Relaxed structures: P6/mmm LaGa2(10-11) on Fm-3m HfN(100)

4 cells of LaGa2(10-11) on 10 of HfN(100), with [2-1-1-3] along [011]; the film is strained by +3.4% and −0.8% in the plane and −0.7% along its normal. The learned potential PET-MAD placed the film on the substrate, for up to three pairs of terminations. DFT then relaxed up to 6 Å on each side of the interface, with the rest of the substrate held and the rest of the film rigid, and the same atoms of each slab alone.

The interface (40 Ga, 60 Hf, 20 La and 60 N atoms), relaxed in r2SCAN+rVV10:
180
Lattice="6.3839 0 0 0 15.9599 0 0 0 40.32" pbc="T T F"
N 0.007 0 7.274
N 3.199 0 7.274
N 0.007 3.192 7.274
N 3.199 3.192 7.274
N 0.007 6.384 7.274
N 3.199 6.384 7.274
N 0.007 9.576 7.274
N 3.199 9.576 7.274
N 0.007 12.768 7.274
N 3.199 12.768 7.274
Hf 1.601 1.596 7.475
Hf 4.793 1.596 7.475
Hf 1.601 4.788 7.475
Hf 4.793 4.788 7.475
Hf 1.601 7.98 7.475
Hf 4.793 7.98 7.475
Hf 1.601 11.172 7.475
Hf 4.793 11.172 7.475
Hf 1.601 14.364 7.475
Hf 4.793 14.364 7.475
Hf 0.002 -0.001 9.635
Hf 3.194 -0.001 9.635
N 1.6 1.595 9.613
N 4.792 1.595 9.613
Hf 0.002 3.191 9.635
Hf 3.194 3.191 9.635
N 1.6 4.787 9.613
N 4.792 4.787 9.613
Hf 0.002 6.383 9.635
Hf 3.194 6.383 9.635
N 1.6 7.979 9.613
N 4.792 7.979 9.613
Hf 0.002 9.575 9.635
Hf 3.194 9.575 9.635
N 1.6 11.171 9.613
N 4.792 11.171 9.613
Hf 0.002 12.767 9.635
Hf 3.194 12.767 9.635
N 1.6 14.363 9.613
N 4.792 14.363 9.613
N 0 0 11.886
N 3.192 0 11.886
Hf 1.596 1.596 11.886
Hf 4.788 1.596 11.886
N 0 3.192 11.886
N 3.192 3.192 11.886
Hf 1.596 4.788 11.886
Hf 4.788 4.788 11.886
N 0 6.384 11.886
N 3.192 6.384 11.886
Hf 1.596 7.98 11.886
Hf 4.788 7.98 11.886
N 0 9.576 11.886
N 3.192 9.576 11.886
Hf 1.596 11.172 11.886
Hf 4.788 11.172 11.886
N 0 12.768 11.886
N 3.192 12.768 11.886
Hf 1.596 14.364 11.886
Hf 4.788 14.364 11.886
N 1.594 1.604 14.104
N 4.785 1.608 14.126
N 1.597 4.794 14.118
N 4.781 4.787 14.131
N 1.59 7.969 14.12
N 4.786 7.971 14.106
N 1.595 11.171 14.073
N 4.779 11.172 14.067
Hf 6.379 12.773 14.146
N 1.594 14.37 14.089
N 4.782 14.371 14.091
Hf 3.187 0.015 14.179
Hf 6.38 0.005 14.181
Hf 0 3.199 14.19
Hf 3.19 3.208 14.187
Hf 3.188 6.377 14.165
Hf 6.375 6.381 14.189
Hf 3.19 9.558 14.155
Hf 6.376 9.574 14.166
Hf 3.193 12.77 14.155
Hf 1.577 11.159 16.318
Hf 4.801 11.16 16.308
Hf 4.796 14.377 16.346
Hf 1.592 1.607 16.381
Hf 4.785 1.595 16.427
Hf 1.596 4.796 16.414
Hf 4.785 4.814 16.43
Hf 1.596 7.979 16.404
Hf 4.751 7.974 16.368
N 3.188 12.769 16.402
N 6.379 12.767 16.448
Hf 1.571 14.371 16.351
N 3.186 0 16.471
N 6.376 0.01 16.495
N 3.199 3.202 16.484
N 6.374 3.203 16.524
N 3.175 6.39 16.526
N 6.376 6.399 16.504
N 3.177 9.576 16.456
N 6.378 9.563 16.47
N 1.6 1.616 18.548
N 1.62 11.173 18.503
N 4.771 11.183 18.502
Hf 3.208 12.72 18.493
N 1.575 4.819 18.629
N 4.731 8.021 18.564
Hf 6.337 9.664 18.642
N 1.601 14.285 18.6
N 4.763 14.332 18.599
Hf 0.047 3.155 18.746
Hf 3.222 3.204 18.724
N 4.828 4.816 18.684
Hf 6.36 6.48 18.696
N 1.581 8.051 18.705
Hf 3.196 9.609 18.685
Hf 0.005 12.768 18.703
Hf 3.121 15.919 18.665
Hf 6.378 15.909 18.718
N 4.775 1.558 18.763
Hf 3.14 6.372 18.949
Ga 4.77 7.929 21.066
Ga 1.497 0.066 21.289
Ga 2.982 3.901 21.412
Ga 6.294 11.821 21.369
La 4.486 1.26 21.602
La 1.318 9.017 21.622
Ga 4.227 10.383 21.63
La 5.826 5.1 21.69
Ga 1.019 2.44 21.802
La 2.727 13.245 21.761
Ga 2.785 6.299 21.927
Ga 6.099 14.299 21.986
Ga 1.27 6.857 23.934
Ga 2.918 10.775 23.914
Ga 4.497 14.87 23.9
Ga 6.057 2.861 23.956
La 1.299 0.035 24.427
La 4.469 7.982 24.397
La 6.063 11.98 24.427
La 2.867 4.042 24.465
Ga 4.564 1.146 24.938
Ga 6.123 5.14 24.912
Ga 1.342 9.125 24.901
Ga 2.918 13.113 24.86
Ga 3.025 1.673 26.788
Ga 4.621 5.663 26.788
Ga 6.217 9.653 26.788
Ga 1.429 13.643 26.788
La 6.237 2.812 27.26
La 1.449 6.802 27.26
La 3.045 10.792 27.26
La 4.641 14.782 27.26
Ga 3.066 3.953 27.735
Ga 4.662 7.943 27.735
Ga 6.258 11.933 27.735
Ga 1.47 15.923 27.735
Ga 6.333 0.506 29.64
Ga 1.545 4.497 29.64
Ga 3.141 8.486 29.64
Ga 4.737 12.476 29.64
La 3.152 1.633 29.974
La 4.748 5.623 29.974
La 6.344 9.613 29.974
La 1.556 13.603 29.974
Ga 6.361 2.795 30.618
Ga 1.573 6.785 30.618
Ga 3.169 10.775 30.618
Ga 4.765 14.765 30.618
Ga 4.657 3.355 32.46
Ga 6.253 7.345 32.46
Ga 1.465 11.335 32.46
Ga 3.061 15.325 32.46
La 6.313 0.536 32.848
La 1.525 4.526 32.848
La 3.121 8.516 32.848
La 4.717 12.506 32.848
Ga 2.826 1.753 33.114
Ga 4.422 5.743 33.114
Ga 6.018 9.733 33.114
Ga 1.23 13.723 33.114

The strained slab of P6/mmm LaGa2(10-11) alone (40 Ga and 20 La atoms), relaxed in r2SCAN+rVV10:
60
Lattice="6.3839 0 0 0 15.9599 0 0 0 25.6" pbc="T T F"
Ga 1.387 0.007 6.855
Ga 2.984 3.997 6.855
Ga 4.579 7.986 6.855
Ga 6.176 11.977 6.855
La 4.32 1.202 7.122
La 5.917 5.192 7.122
La 1.128 9.182 7.122
La 2.725 13.172 7.122
Ga 1.213 2.37 7.615
Ga 2.808 6.361 7.614
Ga 4.405 10.35 7.615
Ga 6 14.341 7.614
Ga 5.914 2.933 9.43
Ga 1.125 6.922 9.43
Ga 2.721 10.913 9.429
Ga 4.317 14.902 9.43
La 1.175 0.077 10.009
La 2.771 4.067 10.01
La 4.367 8.057 10.01
La 5.963 12.046 10.01
Ga 4.455 1.19 10.458
Ga 6.05 5.181 10.457
Ga 1.263 9.17 10.458
Ga 2.858 13.161 10.457
Ga 2.916 1.73 12.333
Ga 4.512 5.72 12.333
Ga 6.108 9.71 12.333
Ga 1.32 13.699 12.333
La 6.129 2.868 12.805
La 1.341 6.858 12.805
La 2.937 10.848 12.805
La 4.533 14.838 12.805
Ga 1.361 0.019 13.281
Ga 2.958 4.009 13.281
Ga 4.553 7.999 13.281
Ga 6.149 11.989 13.281
Ga 6.225 0.562 15.186
Ga 1.437 4.553 15.186
Ga 3.033 8.542 15.186
Ga 4.629 12.532 15.186
La 3.043 1.689 15.519
La 4.639 5.679 15.519
La 6.235 9.669 15.519
La 1.448 13.659 15.519
Ga 6.253 2.851 16.163
Ga 1.465 6.841 16.163
Ga 3.061 10.831 16.163
Ga 4.657 14.821 16.163
Ga 4.548 3.411 18.005
Ga 6.144 7.401 18.005
Ga 1.356 11.391 18.005
Ga 2.952 15.381 18.005
La 6.204 0.592 18.393
La 1.417 4.582 18.393
La 3.013 8.572 18.393
La 4.609 12.562 18.393
Ga 2.717 1.809 18.66
Ga 4.313 5.799 18.66
Ga 5.909 9.789 18.66
Ga 1.121 13.779 18.66
